Relaxed structures: Fm-3m MgS(100) on Fm-3m KBr(100)

8 cells of MgS(100) on 5 of KBr(100), with [010] along [01-3]; the film is strained by −0.1% and −0.1% in the plane and +0.3% along its normal. The learned potential PET-MAD placed the film on the substrate, for up to three pairs of terminations. DFT then relaxed up to 6 Å on each side of the interface, with the rest of the substrate held and the rest of the film rigid, and the same atoms of each slab alone.

The interface (30 Br, 30 K, 56 Mg and 56 S atoms), relaxed in r2SCAN+rVV10:
172
Lattice="4.6282 9.2563 0 -9.2563 4.6282 0 0 0 50.4" pbc="T T F"
K -2.313 2.314 7.529
Br -4.628 4.626 7.512
Br 0 4.626 7.512
K -6.941 6.942 7.529
K -2.313 6.942 7.529
K 2.315 6.942 7.529
Br -4.628 9.254 7.512
Br 0 9.254 7.512
Br 4.628 9.254 7.512
K -2.313 11.57 7.529
Br -2.319 2.313 10.793
K -9.245 4.636 10.782
K -4.617 4.636 10.782
K 0.012 4.636 10.782
Br -6.947 6.941 10.793
Br -2.319 6.941 10.793
Br 2.31 6.941 10.793
K -4.617 9.264 10.782
K 0.012 9.264 10.782
Br -2.319 11.569 10.793
Br 0 0 14.063
K -2.314 2.314 14.063
Br -4.628 4.628 14.063
Br 0 4.628 14.063
K -6.942 6.942 14.063
K -2.314 6.942 14.063
K 2.314 6.942 14.063
Br -4.628 9.256 14.063
Br 0 9.256 14.063
K -2.314 11.57 14.063
K 0 0 17.336
Br -2.314 2.314 17.336
K -4.628 4.628 17.336
K 0 4.628 17.336
Br -6.942 6.942 17.336
Br -2.314 6.942 17.336
Br 2.314 6.942 17.336
K -4.628 9.256 17.336
K 0 9.256 17.336
Br -2.314 11.57 17.336
K -2.311 2.32 20.571
Br -4.642 4.625 20.623
Br 0.004 4.622 20.592
K -6.948 6.937 20.574
K -2.299 6.937 20.572
K 2.316 6.926 20.573
Br -4.606 9.252 20.62
Br 0.005 9.27 20.622
Br -4.626 13.861 20.618
K -2.309 11.567 20.678
Br -2.396 2.408 23.787
K 0.013 4.63 23.827
Br -7.022 6.85 23.794
Br 2.423 6.853 23.793
Br -2.209 7.045 23.789
K -4.629 4.729 23.881
K -4.597 9.17 23.875
K 4.548 9.243 23.872
K 0.106 9.279 23.88
Br -2.302 11.582 24.217
Mg -2.306 11.596 26.99
S -5.731 4.678 27.134
S -3.509 9.257 27.133
S 0.033 10.395 27.134
S -4.645 12.8 27.131
S -1.095 2.342 27.244
S -2.307 5.756 27.244
S 1.109 6.969 27.242
S -6.936 8.182 27.242
Mg -3.417 3.44 27.362
Mg -8.034 5.859 27.355
Mg -4.622 6.968 27.394
Mg -1.208 8.079 27.36
Mg 2.322 9.284 27.394
Mg -5.825 10.498 27.354
Mg 0.007 4.656 27.499
Mg -1.135 2.326 29.831
Mg -5.774 4.626 29.785
Mg -2.322 5.798 29.831
Mg 1.15 6.985 29.83
Mg -6.92 8.141 29.83
Mg -3.469 9.312 29.785
Mg -0.022 10.435 29.786
S -2.307 11.597 29.768
Mg -4.592 12.759 29.784
S -3.47 3.473 29.871
S 0.008 4.655 29.94
S -8.067 5.807 29.868
S -4.621 6.969 29.884
S -1.175 8.132 29.87
S 2.322 9.283 29.883
S -5.773 10.465 29.868
S -1.15 2.341 32.452
Mg -3.465 3.498 32.452
S -5.779 4.655 32.452
Mg 0.007 4.655 32.452
Mg -8.093 5.812 32.452
S -2.308 5.812 32.452
Mg -4.622 6.969 32.452
S 1.164 6.969 32.452
S -6.936 8.126 32.452
Mg -1.15 8.126 32.452
S -3.465 9.283 32.452
Mg 2.321 9.283 32.452
Mg -5.779 10.44 32.452
S 0.007 10.44 32.452
Mg -2.308 11.597 32.452
S -4.622 12.754 32.452
Mg -1.15 2.341 35.05
S -3.465 3.498 35.05
Mg -5.779 4.655 35.05
S 0.007 4.655 35.05
S -8.093 5.812 35.05
Mg -2.308 5.812 35.05
S -4.622 6.969 35.05
Mg 1.164 6.969 35.05
Mg -6.936 8.126 35.05
S -1.15 8.126 35.05
Mg -3.465 9.283 35.05
S 2.321 9.283 35.05
S -5.779 10.44 35.05
Mg 0.007 10.44 35.05
S -2.308 11.597 35.05
Mg -4.622 12.754 35.05
S -1.15 2.341 37.648
Mg -3.465 3.498 37.648
S -5.779 4.655 37.648
Mg 0.007 4.655 37.648
Mg -8.093 5.812 37.648
S -2.308 5.812 37.648
Mg -4.622 6.969 37.648
S 1.164 6.969 37.648
S -6.936 8.126 37.648
Mg -1.15 8.126 37.648
S -3.465 9.283 37.648
Mg 2.321 9.283 37.648
Mg -5.779 10.44 37.648
S 0.007 10.44 37.648
Mg -2.308 11.597 37.648
S -4.622 12.754 37.648
S -3.465 3.495 40.213
S 0.006 4.652 40.213
S -8.093 5.809 40.213
S -4.622 6.966 40.213
S -1.151 8.123 40.213
S 2.32 9.28 40.213
S -5.779 10.437 40.213
S -2.308 11.594 40.213
Mg -1.15 2.34 40.293
Mg -5.778 4.654 40.293
Mg -2.307 5.811 40.293
Mg 1.164 6.968 40.293
Mg -6.935 8.125 40.293
Mg -3.464 9.282 40.293
Mg 0.007 10.439 40.293
Mg -4.621 12.753 40.293
Mg -3.466 3.497 42.722
Mg 0.005 4.654 42.722
Mg -8.094 5.811 42.722
Mg -4.623 6.968 42.722
Mg -1.152 8.125 42.722
Mg 2.319 9.282 42.722
Mg -5.78 10.439 42.722
Mg -2.309 11.596 42.722
S -1.151 2.337 42.906
S -5.779 4.651 42.906
S -2.308 5.808 42.906
S 1.163 6.965 42.906
S -6.936 8.122 42.906
S -3.465 9.279 42.906
S 0.006 10.436 42.906
S -4.622 12.751 42.906

The strained slab of Fm-3m MgS(100) alone (56 Mg and 56 S atoms), relaxed in r2SCAN+rVV10:
112
Lattice="4.6282 9.2563 0 -9.2563 4.6282 0 0 0 28.8" pbc="T T F"
S -1.149 2.338 6.53
S -5.777 4.652 6.53
S -2.306 5.809 6.53
S 1.165 6.966 6.53
S -6.934 8.123 6.53
S -3.463 9.28 6.53
S 0.008 10.437 6.53
S -4.62 12.751 6.53
Mg -3.463 3.496 6.719
Mg 0.008 4.653 6.719
Mg -8.091 5.81 6.719
Mg -4.62 6.967 6.719
Mg -1.149 8.124 6.719
Mg 2.322 9.281 6.719
Mg -5.777 10.438 6.719
Mg -2.306 11.595 6.719
Mg -1.148 2.34 9.158
S -3.462 3.497 9.223
Mg -5.777 4.654 9.158
S 0.009 4.654 9.223
S -8.091 5.811 9.223
Mg -2.305 5.811 9.158
S -4.62 6.968 9.223
Mg 1.166 6.968 9.158
Mg -6.934 8.126 9.158
S -1.148 8.125 9.223
Mg -3.462 9.283 9.158
S 2.323 9.282 9.223
S -5.777 10.44 9.223
Mg 0.009 10.44 9.158
S -2.305 11.597 9.223
Mg -4.62 12.754 9.158
S -1.148 2.344 11.802
Mg -3.462 3.501 11.802
S -5.776 4.658 11.802
Mg 0.009 4.658 11.802
Mg -8.09 5.816 11.802
S -2.305 5.816 11.802
Mg -4.619 6.973 11.802
S 1.166 6.972 11.802
S -6.933 8.13 11.802
Mg -1.148 8.13 11.802
S -3.462 9.287 11.802
Mg 2.323 9.287 11.802
Mg -5.776 10.444 11.802
S 0.009 10.444 11.802
Mg -2.305 11.601 11.802
S -4.619 12.758 11.802
Mg -1.148 2.344 14.4
S -3.462 3.501 14.4
Mg -5.776 4.658 14.4
S 0.009 4.658 14.4
S -8.09 5.816 14.4
Mg -2.305 5.816 14.4
S -4.619 6.973 14.4
Mg 1.166 6.972 14.4
Mg -6.933 8.13 14.4
S -1.148 8.13 14.4
Mg -3.462 9.287 14.4
S 2.323 9.287 14.4
S -5.776 10.444 14.4
Mg 0.009 10.444 14.4
S -2.305 11.601 14.4
Mg -4.619 12.758 14.4
S -1.148 2.344 16.997
Mg -3.462 3.501 16.997
S -5.776 4.658 16.997
Mg 0.009 4.658 16.997
Mg -8.09 5.816 16.997
S -2.305 5.816 16.997
Mg -4.619 6.973 16.997
S 1.166 6.972 16.997
S -6.933 8.13 16.997
Mg -1.148 8.13 16.997
S -3.462 9.287 16.997
Mg 2.323 9.287 16.997
Mg -5.776 10.444 16.997
S 0.009 10.444 16.997
Mg -2.305 11.601 16.997
S -4.619 12.758 16.997
Mg -1.147 2.343 19.643
S -3.462 3.498 19.563
Mg -5.776 4.657 19.643
S 0.009 4.655 19.563
S -8.09 5.812 19.563
Mg -2.304 5.814 19.643
S -4.619 6.969 19.563
Mg 1.167 6.971 19.643
Mg -6.933 8.128 19.643
S -1.148 8.126 19.563
Mg -3.461 9.285 19.643
S 2.323 9.283 19.563
S -5.776 10.44 19.563
Mg 0.01 10.442 19.643
S -2.305 11.597 19.563
Mg -4.619 12.756 19.643
Mg -3.463 3.5 22.072
Mg 0.008 4.657 22.072
Mg -8.091 5.814 22.072
Mg -4.62 6.971 22.072
Mg -1.149 8.128 22.072
Mg 2.322 9.285 22.072
Mg -5.777 10.442 22.072
Mg -2.306 11.599 22.072
S -1.148 2.34 22.256
S -5.777 4.654 22.256
S -2.305 5.811 22.256
S 1.166 6.969 22.256
S -6.934 8.126 22.256
S -3.462 9.283 22.256
S 0.009 10.44 22.256
S -4.62 12.754 22.256
